Relaxed surfaces of CuGaBeSe3 (Cc)

Miller indices refer to the conventional cell with roughly a = 6.6 Å, b = 11.5 Å, c = 6.6 Å, beta = 109.5°. A slab's termination, or an adsorbate's site, needn't be the most stable one. Unless it was free, the lattice is the bulk crystal's, which may come from another functional.

A (010) slab with CO added as an adsorbate (4 Be, 1 C, 4 Cu, 4 Ga, 1 O and 12 Se atoms), relaxed in r2SCAN+rVV10 with the first 12 atoms held:
26
Lattice="6.6421 0 0 -2.2094 6.2658 0 0 0 23.6768" pbc="T T F"
Se 3.252 2.43 5.739
Se -1.18 5.529 5.774
Ga 3.065 0.209 6.389
Cu 5.316 3.286 6.379
Be -2.136 6.215 7.638
Be 2.344 3.066 7.657
Se 2.43 5.337 7.719
Se 0.214 2.211 7.754
Se -1.076 5.477 9.519
Se 3.268 2.362 9.555
Ga 5.538 3.033 9.603
Cu 1.197 6.256 9.556
Cu 2.316 3.12 11.624
Se 2.17 5.491 11.611
Ga 4.436 6.171 11.581
Se 0.039 2.349 11.651
Se -0.909 5.364 13.44
Se 3.552 2.2 13.459
Be -1.016 3.089 13.514
Be 1.243 6.194 13.494
Ga 1.976 3.339 14.791
Se -0.054 2.362 15.352
Se 2.199 5.567 15.384
Cu -2.083 6.195 15.405
C -1.283 5.633 16.949
O -0.845 5.32 17.948

A (010) slab with CO added as an adsorbate (4 Be, 1 C, 4 Cu, 4 Ga, 1 O and 12 Se atoms), relaxed in r2SCAN+rVV10 with the first 12 atoms held:
26
Lattice="6.6421 0 0 -2.2094 6.2658 0 0 0 23.6768" pbc="T T F"
Se 3.252 2.43 5.739
Se -1.18 5.529 5.774
Ga 3.065 0.209 6.389
Cu 5.316 3.286 6.379
Be -2.136 6.215 7.638
Be 2.344 3.066 7.657
Se 2.43 5.337 7.719
Se 0.214 2.211 7.754
Se -1.076 5.477 9.519
Se 3.268 2.362 9.555
Ga 5.538 3.033 9.603
Cu 1.197 6.256 9.556
Cu 2.284 3.142 11.574
Se 2.156 5.51 11.633
Ga 4.429 6.168 11.577
Se 0.023 2.35 11.668
Se 3.491 2.24 13.44
Se -0.899 5.351 13.439
Be -1.051 3.085 13.539
Be 1.231 6.223 13.522
Cu 6.425 0.151 14.832
Ga 2.041 3.285 15.012
Se -0.105 2.408 15.422
Se 2.125 5.592 15.451
C 3.023 2.596 16.887
O 3.453 2.322 17.888

A (010) slab (4 Be, 4 Cu, 4 Ga and 12 Se atoms), relaxed in r2SCAN+rVV10 with the first 12 atoms held:
24
Lattice="6.6421 0 0 -2.2094 6.2658 0 0 0 23.6768" pbc="T T F"
Se 3.252 2.43 5.739
Se -1.18 5.529 5.774
Ga 3.065 0.209 6.389
Cu 5.316 3.286 6.379
Be -2.136 6.215 7.638
Be 2.344 3.066 7.657
Se 2.43 5.337 7.719
Se 0.214 2.211 7.754
Se -1.076 5.477 9.519
Se 3.268 2.362 9.555
Ga 5.538 3.033 9.603
Cu 1.197 6.256 9.556
Cu 2.305 3.127 11.625
Se 2.169 5.497 11.623
Ga 4.437 6.168 11.578
Se 0.032 2.346 11.659
Se -0.881 5.342 13.427
Se 3.539 2.206 13.459
Be -1.026 3.081 13.54
Be 1.247 6.2 13.522
Cu 6.438 0.148 14.804
Ga 1.966 3.345 14.79
Se -0.069 2.395 15.403
Se 2.158 5.565 15.44
